Relaxed structures from a DFT study of these cases:
- Pt (Fm-3m)
- pseudomorphic Pt on Al(110)

They can include metastable forms and reference structures, such as a clean host or a free molecule. Learned potentials proposed many of the starting structures, and made any amorphous part.

Whole layers (Al11Pt), relaxed in r2SCAN+rVV10 with the first 3 atoms held:
12
Lattice="2.821 0 0 0 3.9895 0 0 0 36.1" pbc="T T F"
Al 0 0 2
Al 1.411 1.995 3.411
Al 0 0 4.821
Al 1.411 1.995 6.202
Al 0 0 7.632
Al 1.411 1.995 9.049
Al 0 0 10.471
Al 1.411 1.995 11.833
Al 0 0 13.278
Al 1.411 1.995 14.636
Pt 1.411 1.995 17.07
Al 0 0 17.328

Whole layers (Al11Pt), relaxed in r2SCAN+rVV10 with the first 3 atoms held:
12
Lattice="2.821 0 0 0 3.9895 0 0 0 36.1" pbc="T T F"
Al 0 0 2
Al 1.411 1.995 3.411
Al 0 0 4.821
Al 1.411 1.995 6.202
Al 0 0 7.636
Al 1.411 1.995 9.051
Al 0 0 10.489
Al 1.411 1.994 11.847
Al 0.001 3.989 13.271
Al 1.411 1.994 14.633
Pt 0.001 1.994 16.748
Al 1.411 3.989 17.252

Whole layers (Al11Pt), relaxed in PBEsol with the first 3 atoms held:
12
Lattice="2.8386 0 0 0 4.0143 0 0 0 36.3245" pbc="T T F"
Al 0 0 2.012
Al 1.419 2.007 3.432
Al 0 0 4.851
Al 1.419 2.007 6.241
Al 0 0 7.679
Al 1.419 2.008 9.101
Al 0 0.001 10.548
Al 1.419 2.008 11.907
Al 0 0.001 13.352
Al 1.419 2.008 14.694
Pt 0 2.009 16.802
Al 1.419 0.002 17.249

Whole layers (Al11Pt), relaxed in rev-vdW-DF2 with the first 3 atoms held:
12
Lattice="2.8594 0 0 0 4.0438 0 0 0 36.5913" pbc="T T F"
Al 0 0 2.027
Al 1.43 2.022 3.457
Al 0 0 4.887
Al 1.43 2.022 6.282
Al 0 0.001 7.731
Al 1.43 2.023 9.162
Al 0 0.002 10.624
Al 1.43 2.024 11.981
Al 0 0.003 13.446
Al 1.43 2.026 14.783
Pt 0 2.027 16.908
Al 1.43 0.005 17.376

Whole layers (Al11Pt), relaxed in RPBE with the first 3 atoms held:
12
Lattice="2.8748 0 0 0 4.0656 0 0 0 36.7888" pbc="T T F"
Al 0 0 2.038
Al 1.437 2.033 3.476
Al 0 0 4.913
Al 1.437 2.033 6.319
Al 2.875 0 7.775
Al 1.437 2.033 9.216
Al 2.874 0 10.681
Al 1.437 2.033 12.056
Al 2.874 4.065 13.519
Al 1.437 2.032 14.88
Pt 2.874 2.024 17.032
Al 1.437 4.057 17.473

Whole layers (Al11Pt2), relaxed in r2SCAN+rVV10 with the first 3 atoms held:
13
Lattice="2.821 0 0 0 3.9895 0 0 0 36.1" pbc="T T F"
Al 0 0 2
Al 1.411 1.995 3.411
Al 0 0 4.821
Al 1.411 1.995 6.21
Al 0 0 7.64
Al 1.411 1.995 9.061
Al 0 0 10.481
Al 1.411 1.995 11.855
Al 0 0 13.291
Al 1.411 1.995 14.681
Pt 1.411 1.995 17.066
Al 0 0 17.997
Pt 0 1.995 19.52

Whole layers (Al11Pt2), relaxed in r2SCAN+rVV10 with the first 3 atoms held:
13
Lattice="2.821 0 0 0 3.9895 0 0 0 36.1" pbc="T T F"
Al 0 0 2
Al 1.411 1.995 3.411
Al 0 0 4.821
Al 1.412 1.991 6.208
Al 0.002 3.978 7.622
Al 1.413 1.978 9.048
Al 0.003 3.971 10.421
Al 1.414 1.971 11.881
Al 0.004 3.957 13.171
Al 1.415 1.946 14.81
Pt 0.004 3.914 15.671
Al 1.416 3.189 17.829
Pt 0.006 1.208 18.302

Whole layers (Al11Pt2), relaxed in PBEsol with the first 3 atoms held:
13
Lattice="2.8386 0 0 0 4.0143 0 0 0 36.3245" pbc="T T F"
Al 0 0 2.012
Al 1.419 2.007 3.432
Al 0 0 4.851
Al 1.42 2.007 6.245
Al 0.002 4.014 7.664
Al 1.422 2.006 9.105
Al 0.003 4.013 10.465
Al 1.423 2.005 11.951
Al 0.004 4.012 13.236
Al 1.43 2.003 15.178
Pt 0.011 4.01 15.703
Pt 0.017 2.002 17.694
Al 1.436 4.01 18.154

Whole layers (Al11Pt2), relaxed in rev-vdW-DF2 with the first 3 atoms held:
13
Lattice="2.8594 0 0 0 4.0438 0 0 0 36.5913" pbc="T T F"
Al 0 0 2.027
Al 1.43 2.022 3.457
Al 0 0 4.887
Al 1.43 2.022 6.298
Al 0.001 0 7.728
Al 1.43 2.022 9.181
Al 0.001 0 10.543
Al 1.43 2.022 12.047
Al 0.001 0 13.374
Al 1.43 2.021 15.742
Pt 0.001 4.043 15.848
Pt 0 2.021 18.038
Al 1.43 4.043 18.466

Whole layers (Al11Pt2), relaxed in RPBE with the first 3 atoms held:
13
Lattice="2.8748 0 0 0 4.0656 0 0 0 36.7888" pbc="T T F"
Al 0 0 2.038
Al 1.437 2.033 3.476
Al 0 0 4.913
Al 1.438 2.034 6.325
Al 0.001 0.001 7.761
Al 1.438 2.035 9.221
Al 0.001 0.003 10.596
Al 1.439 2.037 12.104
Al 0.002 0.005 13.405
Al 1.44 2.039 15.411
Pt 0.003 0.006 15.906
Pt 0.001 2.039 17.981
Al 1.439 0.006 18.412

Whole layers (Al11Pt2), relaxed in r2SCAN+rVV10 with the first 3 atoms held:
13
Lattice="2.821 0 0 0 3.9895 0 0 0 36.1" pbc="T T F"
Al 0 0 2
Al 1.411 1.995 3.411
Al 0 0 4.821
Al 1.412 1.995 6.215
Al 0.003 0 7.636
Al 1.415 1.995 9.065
Al 0.005 0 10.428
Al 1.417 1.995 11.887
Al 0.007 0.001 13.234
Al 1.424 1.996 15.593
Pt 0.013 0.001 15.696
Pt 0.016 1.996 17.869
Al 1.426 0.002 18.33

Whole layers (Al11Pt2), relaxed in r2SCAN+rVV10 with the first 3 atoms held:
13
Lattice="2.821 0 0 0 3.9895 0 0 0 36.1" pbc="T T F"
Al 0 0 2
Al 1.411 1.995 3.411
Al 0 0 4.821
Al 1.41 1.994 6.206
Al 2.82 3.989 7.621
Al 1.409 1.994 9.051
Al 2.82 3.989 10.415
Al 1.409 1.993 11.881
Al 2.819 3.988 13.163
Al 1.409 1.993 14.967
Pt 2.819 3.988 15.629
Pt 0 1.993 17.618
Al 1.41 3.988 18.097

Whole layers (Al11Pt2), relaxed in r2SCAN+rVV10 with the first 3 atoms held:
13
Lattice="2.821 0 0 0 3.9895 0 0 0 36.1" pbc="T T F"
Al 0 0 2
Al 1.411 1.995 3.411
Al 0 0 4.821
Al 1.411 1.995 6.22
Al 0 0 7.64
Al 1.411 1.995 9.062
Al 0 0 10.479
Al 1.411 1.995 11.866
Al 0 0 13.324
Al 1.411 1.995 14.649
Al 0 0 16.218
Pt 1.411 1.995 17.107
Pt 0 0 18.599

Whole layers (Al11Pt2), relaxed in r2SCAN+rVV10 with the first 3 atoms held:
13
Lattice="2.821 0 0 0 3.9895 0 0 0 36.1" pbc="T T F"
Al 0 0 2
Al 1.411 1.995 3.411
Al 0 0 4.821
Al 1.411 1.995 6.212
Al 0 0 7.638
Al 1.411 1.995 9.055
Al 0 0 10.479
Al 1.411 1.995 11.846
Al 0 0 13.31
Al 1.411 1.995 14.637
Al 0 0 16.671
Pt 1.411 1.995 17.061
Pt 1.411 0 18.838

Whole layers (Al11Pt2), relaxed in r2SCAN+rVV10 with the first 3 atoms held:
13
Lattice="2.821 0 0 0 3.9895 0 0 0 36.1" pbc="T T F"
Al 0 0 2
Al 1.411 1.995 3.411
Al 0 0 4.821
Al 1.411 1.995 6.219
Al 0 0 7.643
Al 1.411 1.995 9.065
Al 0 0 10.473
Al 1.411 1.995 11.898
Al 0 0 13.287
Al 1.411 1.995 14.772
Al 0 0 15.983
Pt 0 1.995 17.244
Pt 1.411 0 18.261

Whole layers (Al11Pt2), relaxed in r2SCAN+rVV10 with the first 3 atoms held:
13
Lattice="2.821 0 0 0 3.9895 0 0 0 36.1" pbc="T T F"
Al 0 0 2
Al 1.411 1.995 3.411
Al 0 0 4.821
Al 1.411 1.995 6.223
Al 0 0 7.644
Al 1.411 1.995 9.071
Al 0 0 10.472
Al 1.411 1.995 11.913
Al 0 0 13.274
Al 1.411 1.995 14.813
Al 0 0 15.965
Pt 0 1.995 17.122
Pt 0 0 18.802

Whole layers (Al11Pt2), relaxed in PBEsol with the first 3 atoms held:
13
Lattice="2.8386 0 0 0 4.0143 0 0 0 36.3245" pbc="T T F"
Al 0 0 2.012
Al 1.419 2.007 3.432
Al 0 0 4.851
Al 1.419 2.007 6.257
Al 0 0 7.681
Al 1.419 2.007 9.109
Al 0 0 10.532
Al 1.419 2.007 11.923
Al 0 0 13.388
Al 1.419 2.007 14.716
Al 0 0 16.279
Pt 1.419 2.007 17.179
Pt 0 0 18.643

Whole layers (Al11Pt2), relaxed in rev-vdW-DF2 with the first 3 atoms held:
13
Lattice="2.8594 0 0 0 4.0438 0 0 0 36.5913" pbc="T T F"
Al 0 0 2.027
Al 1.43 2.022 3.457
Al 0 0 4.887
Al 1.43 2.022 6.3
Al 0 0 7.733
Al 1.43 2.022 9.169
Al 0 0 10.604
Al 1.43 2.022 11.995
Al 0 0 13.481
Al 1.43 2.022 14.797
Al 0 0 16.401
Pt 1.43 2.022 17.265
Pt 0 0 18.78

Whole layers (Al11Pt2), relaxed in RPBE with the first 3 atoms held:
13
Lattice="2.8748 0 0 0 4.0656 0 0 0 36.7888" pbc="T T F"
Al 0 0 2.038
Al 1.437 2.033 3.476
Al 0 0 4.913
Al 1.437 2.033 6.336
Al 0 0 7.777
Al 1.437 2.033 9.222
Al 0 0 10.664
Al 1.437 2.033 12.068
Al 0 0 13.557
Al 1.437 2.033 14.891
Al 0 0 16.507
Pt 1.437 2.033 17.38
Pt 0 0 18.914

Whole layers (Al11Pt3), relaxed in r2SCAN+rVV10 with the first 3 atoms held:
14
Lattice="2.821 0 0 0 3.9895 0 0 0 36.1" pbc="T T F"
Al 0 0 2
Al 1.411 1.995 3.411
Al 0 0 4.821
Al 1.409 1.986 6.208
Al 2.819 3.97 7.619
Al 1.407 1.971 9.047
Al 2.817 3.958 10.419
Al 1.404 1.952 11.885
Al 2.814 3.938 13.172
Al 1.401 1.934 14.824
Pt 2.811 3.914 15.685
Al 1.399 3.315 17.814
Pt 2.81 1.332 18.206
Pt 2.81 3.28 19.96

Whole layers (Al11Pt3), relaxed in r2SCAN+rVV10 with the first 3 atoms held:
14
Lattice="2.821 0 0 0 3.9895 0 0 0 36.1" pbc="T T F"
Al 0 0 2
Al 1.411 1.995 3.411
Al 0 0 4.821
Al 1.411 1.991 6.221
Al 0 3.982 7.649
Al 1.411 1.986 9.084
Al 0.001 3.975 10.468
Al 1.411 1.966 11.878
Al 0.001 3.95 13.26
Pt 1.412 0.204 15.297
Al 0.001 2.254 16.229
Pt 1.412 1.169 17.972
Al 1.411 2.828 19.852
Pt 0 0.792 20.401

Whole layers (Al11Pt3), relaxed in PBEsol with the first 3 atoms held:
14
Lattice="2.8386 0 0 0 4.0143 0 0 0 36.3245" pbc="T T F"
Al 0 0 2.012
Al 1.419 2.007 3.432
Al 0 0 4.851
Al 1.419 1.999 6.261
Al 0 4 7.69
Al 1.419 1.99 9.136
Al 2.838 3.988 10.524
Al 1.419 1.946 11.956
Al 2.838 3.926 13.308
Pt 1.419 0.391 15.293
Al 2.838 2.484 16.271
Pt 1.419 1.254 17.925
Al 1.419 2.985 19.781
Pt 2.838 0.941 20.331

Whole layers (Al11Pt3), relaxed in rev-vdW-DF2 with the first 3 atoms held:
14
Lattice="2.8594 0 0 0 4.0438 0 0 0 36.5913" pbc="T T F"
Al 0 0 2.027
Al 1.43 2.022 3.457
Al 0 0 4.887
Al 1.43 2.016 6.307
Al 0 4.033 7.744
Al 1.43 2.009 9.204
Al 0 4.022 10.591
Al 1.43 1.974 12.043
Al 0 3.975 13.397
Pt 1.43 0.239 15.429
Al 0 2.331 16.367
Pt 1.43 1.22 18.095
Al 1.43 2.883 20.004
Pt 0 0.816 20.522

Whole layers (Al11Pt3), relaxed in RPBE with the first 3 atoms held:
14
Lattice="2.8748 0 0 0 4.0656 0 0 0 36.7888" pbc="T T F"
Al 0 0 2.038
Al 1.437 2.033 3.476
Al 0 0 4.913
Al 1.437 2.027 6.34
Al 0 4.055 7.788
Al 1.437 2.02 9.251
Al 0 4.046 10.653
Al 1.437 1.992 12.103
Al 0 4.007 13.487
Pt 1.437 0.222 15.546
Al 0 2.317 16.492
Pt 1.437 1.247 18.264
Al 1.437 2.924 20.175
Pt 2.874 0.846 20.734

Whole layers (Al11Pt3), relaxed in r2SCAN+rVV10 with the first 3 atoms held:
14
Lattice="2.821 0 0 0 3.9895 0 0 0 36.1" pbc="T T F"
Al 0 0 2
Al 1.411 1.995 3.411
Al 0 0 4.821
Al 1.411 1.99 6.2
Al 0.001 3.979 7.635
Al 1.412 1.981 9.025
Al 0.003 3.97 10.5
Al 1.414 1.967 11.793
Al 0.004 3.935 13.397
Pt 1.414 1.917 14.312
Al 0.005 1.071 16.373
Pt 1.415 3.078 16.97
Pt 1.416 1.035 18.93
Al 0.005 3.028 19.391

Whole layers (Al11Pt3), relaxed in PBEsol with the first 3 atoms held:
14
Lattice="2.8386 0 0 0 4.0143 0 0 0 36.3245" pbc="T T F"
Al 0 0 2.012
Al 1.419 2.007 3.432
Al 0 0 4.851
Al 1.419 2.002 6.235
Al 2.837 4.003 7.677
Al 1.417 1.994 9.064
Al 2.835 3.994 10.554
Al 1.415 1.978 11.838
Al 2.833 3.959 13.498
Pt 1.413 1.936 14.35
Al 2.831 1.134 16.428
Pt 1.412 3.153 16.95
Pt 1.411 1.097 18.903
Al 2.831 3.103 19.341

Whole layers (Al11Pt3), relaxed in rev-vdW-DF2 with the first 3 atoms held:
14
Lattice="2.8594 0 0 0 4.0438 0 0 0 36.5913" pbc="T T F"
Al 0 0 2.027
Al 1.43 2.022 3.457
Al 0 0 4.887
Al 1.43 2.016 6.276
Al 2.859 4.032 7.732
Al 1.429 2.008 9.12
Al 2.859 4.02 10.633
Al 1.43 1.989 11.907
Al 0 3.978 13.595
Pt 1.43 1.942 14.435
Al 0 1.174 16.539
Pt 1.43 3.207 17.059
Pt 1.432 1.133 19.046
Al 0.002 3.153 19.48

Whole layers (Al11Pt3), relaxed in RPBE with the first 3 atoms held:
14
Lattice="2.8748 0 0 0 4.0656 0 0 0 36.7888" pbc="T T F"
Al 0 0 2.038
Al 1.437 2.033 3.476
Al 0 0 4.913
Al 1.438 2.028 6.313
Al 0 4.054 7.772
Al 1.438 2.019 9.176
Al 0.001 4.045 10.686
Al 1.439 2.003 11.984
Al 0.002 4.005 13.651
Pt 1.44 1.953 14.534
Al 0.002 1.141 16.649
Pt 1.44 3.185 17.217
Pt 1.44 1.099 19.229
Al 0.003 3.13 19.642

Whole layers (Al11Pt3), relaxed in r2SCAN+rVV10 with the first 3 atoms held:
14
Lattice="2.821 0 0 0 3.9895 0 0 0 36.1" pbc="T T F"
Al 0 0 2
Al 1.411 1.995 3.411
Al 0 0 4.821
Al 1.411 1.995 6.223
Al 0 0 7.649
Al 1.411 1.995 9.071
Al 0 0 10.493
Al 1.411 1.995 11.88
Al 0 0 13.346
Al 1.411 1.995 14.667
Al 0 0 16.22
Pt 1.411 1.995 17.148
Pt 0 0 18.697
Pt 0 1.995 20.257

Whole layers (Al11Pt3), relaxed in r2SCAN+rVV10 with the first 3 atoms held:
14
Lattice="2.821 0 0 0 3.9895 0 0 0 36.1" pbc="T T F"
Al 0 0 2
Al 1.411 1.995 3.411
Al 0 0 4.821
Al 1.411 1.995 6.218
Al 0 0 7.643
Al 1.411 1.995 9.064
Al 0 0 10.491
Al 1.411 1.995 11.861
Al 0 0 13.329
Al 1.411 1.995 14.645
Al 0 3.989 16.509
Pt 1.411 1.994 17.07
Pt 1.411 3.988 18.973
Pt 0 1.993 19.85

Whole layers (Al11Pt3), relaxed in r2SCAN+rVV10 with the first 3 atoms held:
14
Lattice="2.821 0 0 0 3.9895 0 0 0 36.1" pbc="T T F"
Al 0 0 2
Al 1.411 1.995 3.411
Al 0 0 4.821
Al 1.411 1.995 6.209
Al 0 0.001 7.636
Al 1.411 1.996 9.058
Al 0 0.002 10.48
Al 1.411 1.997 11.849
Al 0 0.003 13.29
Al 1.411 1.998 14.656
Al 0 0.007 16.95
Pt 1.411 2.002 17.079
Pt 1.411 0.007 19.047
Pt 1.411 2.002 20.57

Whole layers (Al11Pt3), relaxed in r2SCAN+rVV10 with the first 3 atoms held:
14
Lattice="2.821 0 0 0 3.9895 0 0 0 36.1" pbc="T T F"
Al 0 0 2
Al 1.411 1.995 3.411
Al 0 0 4.821
Al 1.411 1.995 6.224
Al 0 0 7.648
Al 1.411 1.994 9.073
Al 0 3.989 10.472
Al 1.411 1.994 11.911
Al 0 3.989 13.289
Al 1.411 1.994 14.813
Al 0 3.989 15.981
Pt 0 1.994 17.211
Pt 1.411 3.989 18.715
Pt 0 1.994 19.889

Whole layers (Al11Pt3), relaxed in r2SCAN+rVV10 with the first 3 atoms held:
14
Lattice="2.821 0 0 0 3.9895 0 0 0 36.1" pbc="T T F"
Al 0 0 2
Al 1.411 1.995 3.411
Al 0 0 4.821
Al 1.411 1.995 6.225
Al 0 0.001 7.649
Al 1.411 1.995 9.075
Al 0 0.001 10.478
Al 1.411 1.996 11.913
Al 0 0.002 13.302
Al 1.411 1.996 14.795
Al 0 0.002 15.993
Pt 0 1.997 17.26
Pt 1.411 0.002 18.485
Pt 1.411 1.996 20.076

Whole layers (Al11Pt3), relaxed in r2SCAN+rVV10 with the first 3 atoms held:
14
Lattice="2.821 0 0 0 3.9895 0 0 0 36.1" pbc="T T F"
Al 0 0 2
Al 1.411 1.995 3.411
Al 0 0 4.821
Al 1.411 1.994 6.226
Al 0 3.988 7.652
Al 1.411 1.993 9.082
Al 0 3.987 10.482
Al 1.411 1.992 11.919
Al 0 3.986 13.288
Al 1.411 1.99 14.853
Al 0 3.985 15.972
Pt 0 1.99 17.206
Pt 0 3.984 19.116
Pt 1.411 1.99 19.803

Whole layers (Al11Pt3), relaxed in r2SCAN+rVV10 with the first 3 atoms held:
14
Lattice="2.821 0 0 0 3.9895 0 0 0 36.1" pbc="T T F"
Al 0 0 2
Al 1.411 1.995 3.411
Al 0 0 4.821
Al 1.411 1.995 6.219
Al 0 0 7.644
Al 1.411 1.995 9.073
Al 0 0 10.478
Al 1.411 1.995 11.913
Al 0 0 13.276
Al 1.411 1.995 14.813
Al 0 0 15.956
Pt 0 1.995 17.14
Pt 0 0 18.885
Pt 0 1.995 20.378

Whole layers (Al11Pt3), relaxed in PBEsol with the first 3 atoms held:
14
Lattice="2.8386 0 0 0 4.0143 0 0 0 36.3245" pbc="T T F"
Al 0 0 2.012
Al 1.419 2.007 3.432
Al 0 0 4.851
Al 1.419 2.007 6.256
Al 2.838 0.001 7.684
Al 1.418 2.008 9.107
Al 2.837 0.001 10.54
Al 1.417 2.008 11.914
Al 2.836 0.002 13.399
Al 1.417 2.009 14.702
Al 2.836 0.002 16.395
Pt 1.417 2.009 17.157
Pt 2.836 0.002 18.947
Pt 1.416 2.01 19.9

Whole layers (Al11Pt3), relaxed in PBEsol with the first 3 atoms held:
14
Lattice="2.8386 0 0 0 4.0143 0 0 0 36.3245" pbc="T T F"
Al 0 0 2.012
Al 1.419 2.007 3.432
Al 0 0 4.851
Al 1.418 2.007 6.256
Al 2.837 0 7.686
Al 1.418 2.008 9.112
Al 2.838 0.001 10.546
Al 1.42 2.008 11.919
Al 0.004 0.001 13.404
Al 1.422 2.008 14.714
Al 0.019 0.001 16.549
Pt 1.442 2.009 17.149
Pt 0.986 0.001 19.023
Pt 2.424 2.009 19.831

Whole layers (Al11Pt3), relaxed in rev-vdW-DF2 with the first 3 atoms held:
14
Lattice="2.8594 0 0 0 4.0438 0 0 0 36.5913" pbc="T T F"
Al 0 0 2.027
Al 1.43 2.022 3.457
Al 0 0 4.887
Al 1.43 2.022 6.298
Al 0 0 7.736
Al 1.43 2.022 9.168
Al 0 0 10.615
Al 1.43 2.022 11.987
Al 0 0 13.494
Al 1.43 2.021 14.787
Al 0 0 16.528
Pt 1.43 2.022 17.249
Pt 0 0 19.083
Pt 1.43 2.022 20.041

Whole layers (Al11Pt3), relaxed in rev-vdW-DF2 with the first 3 atoms held:
14
Lattice="2.8594 0 0 0 4.0438 0 0 0 36.5913" pbc="T T F"
Al 0 0 2.027
Al 1.43 2.022 3.457
Al 0 0 4.887
Al 1.428 2.023 6.297
Al 2.856 0.002 7.736
Al 1.426 2.025 9.169
Al 2.855 0.004 10.617
Al 1.427 2.026 11.985
Al 2.858 0.006 13.491
Al 1.425 2.028 14.794
Al 0.006 0.009 16.703
Pt 1.443 2.031 17.241
Pt 0.938 0.009 19.157
Pt 2.387 2.031 19.999

Whole layers (Al11Pt3), relaxed in RPBE with the first 3 atoms held:
14
Lattice="2.8748 0 0 0 4.0656 0 0 0 36.7888" pbc="T T F"
Al 0 0 2.038
Al 1.437 2.033 3.476
Al 0 0 4.913
Al 1.437 2.033 6.335
Al 0 0 7.78
Al 1.437 2.033 9.221
Al 0 0.001 10.671
Al 1.437 2.034 12.06
Al 0 0.001 13.566
Al 1.437 2.034 14.88
Al 0 0.001 16.605
Pt 1.437 2.034 17.365
Pt 0 0.002 19.198
Pt 1.437 2.034 20.19

Whole layers (Al11Pt3), relaxed in r2SCAN+rVV10 with the first 3 atoms held:
14
Lattice="2.821 0 0 0 3.9895 0 0 0 36.1" pbc="T T F"
Al 0 0 2
Al 1.411 1.995 3.411
Al 0 0 4.821
Al 1.409 1.994 6.22
Al 2.818 3.989 7.645
Al 1.406 1.994 9.063
Al 2.815 3.989 10.489
Al 1.404 1.994 11.864
Al 2.813 3.988 13.337
Al 1.402 1.993 14.647
Al 2.811 3.987 16.3
Pt 1.4 1.992 17.103
Pt 2.798 3.986 18.855
Pt 1.386 1.992 19.881

Whole layers (Al11Pt), relaxed in r2SCAN+rVV10 with the first 3 atoms held:
12
Lattice="2.821 0 0 0 3.9895 0 0 0 36.1" pbc="T T F"
Al 0 0 2
Al 1.411 1.995 3.411
Al 0 0 4.821
Al 1.411 1.995 6.217
Al 0 0 7.638
Al 1.411 1.995 9.066
Al 0 0 10.471
Al 1.411 1.995 11.899
Al 0 0 13.257
Al 1.411 1.995 14.653
Pt 0 0 15.898
Al 1.411 1.995 17.298

Whole layers (Al11Pt), relaxed in PBEsol with the first 3 atoms held:
12
Lattice="2.8386 0 0 0 4.0143 0 0 0 36.3245" pbc="T T F"
Al 0 0 2.012
Al 1.419 2.007 3.432
Al 0 0 4.851
Al 1.419 2.007 6.256
Al 0 0 7.678
Al 1.419 2.007 9.114
Al 0 0 10.521
Al 1.419 2.007 11.961
Al 0 0 13.321
Al 1.419 2.007 14.719
Pt 0 0 15.955
Al 1.419 2.007 17.358

Whole layers (Al11Pt), relaxed in rev-vdW-DF2 with the first 3 atoms held:
12
Lattice="2.8594 0 0 0 4.0438 0 0 0 36.5913" pbc="T T F"
Al 0 0 2.027
Al 1.43 2.022 3.457
Al 0 0 4.887
Al 1.43 2.022 6.297
Al 0 0 7.724
Al 1.43 2.022 9.174
Al 0 0 10.584
Al 1.43 2.022 12.04
Al 0 0 13.389
Al 1.43 2.022 14.808
Pt 0 0 16.015
Al 1.43 2.022 17.481

Whole layers (Al11Pt), relaxed in RPBE with the first 3 atoms held:
12
Lattice="2.8748 0 0 0 4.0656 0 0 0 36.7888" pbc="T T F"
Al 0 0 2.038
Al 1.437 2.033 3.476
Al 0 0 4.913
Al 1.437 2.033 6.333
Al 0 0 7.771
Al 1.437 2.033 9.226
Al 0 0 10.649
Al 1.437 2.033 12.107
Al 0 0 13.479
Al 1.437 2.033 14.898
Pt 0 0 16.149
Al 1.437 2.033 17.584

Whole layers (Al11Pt), relaxed in r2SCAN+rVV10 with the first 3 atoms held:
12
Lattice="2.821 0 0 0 3.9895 0 0 0 36.1" pbc="T T F"
Al 0 0 2
Al 1.411 1.995 3.411
Al 0 0 4.821
Al 1.411 1.995 6.211
Al 0 0 7.629
Al 1.411 1.995 9.062
Al 0 0 10.445
Al 1.41 1.995 11.893
Al 2.82 0.001 13.192
Al 1.409 1.995 14.771
Pt 2.82 0.001 15.719
Al 2.82 1.995 17.378

Whole layers (Al11Pt), relaxed in PBEsol with the first 3 atoms held:
12
Lattice="2.8386 0 0 0 4.0143 0 0 0 36.3245" pbc="T T F"
Al 0 0 2.012
Al 1.419 2.007 3.432
Al 0 0 4.851
Al 1.419 2.007 6.249
Al 2.838 0 7.668
Al 1.418 2.007 9.11
Al 2.837 0 10.493
Al 1.417 2.007 11.956
Al 2.835 0 13.249
Al 1.415 2.007 14.844
Pt 2.834 0 15.773
Al 2.833 2.007 17.431

Whole layers (Al11Pt), relaxed in rev-vdW-DF2 with the first 3 atoms held:
12
Lattice="2.8594 0 0 0 4.0438 0 0 0 36.5913" pbc="T T F"
Al 0 0 2.027
Al 1.43 2.022 3.457
Al 0 0 4.887
Al 1.431 2.022 6.29
Al 0.002 0 7.714
Al 1.432 2.022 9.171
Al 0.002 0 10.553
Al 1.43 2.022 12.034
Al 2.858 0 13.316
Al 1.427 2.022 14.927
Pt 2.855 0 15.852
Al 2.857 2.022 17.543

Whole layers (Al11Pt), relaxed in RPBE with the first 3 atoms held:
12
Lattice="2.8748 0 0 0 4.0656 0 0 0 36.7888" pbc="T T F"
Al 0 0 2.038
Al 1.437 2.033 3.476
Al 0 0 4.913
Al 1.438 2.033 6.326
Al 0 0 7.761
Al 1.438 2.033 9.222
Al 0.001 0 10.62
Al 1.438 2.033 12.102
Al 0 0 13.406
Al 1.437 2.032 15.022
Pt 2.874 0 15.966
Al 2.874 2.032 17.653
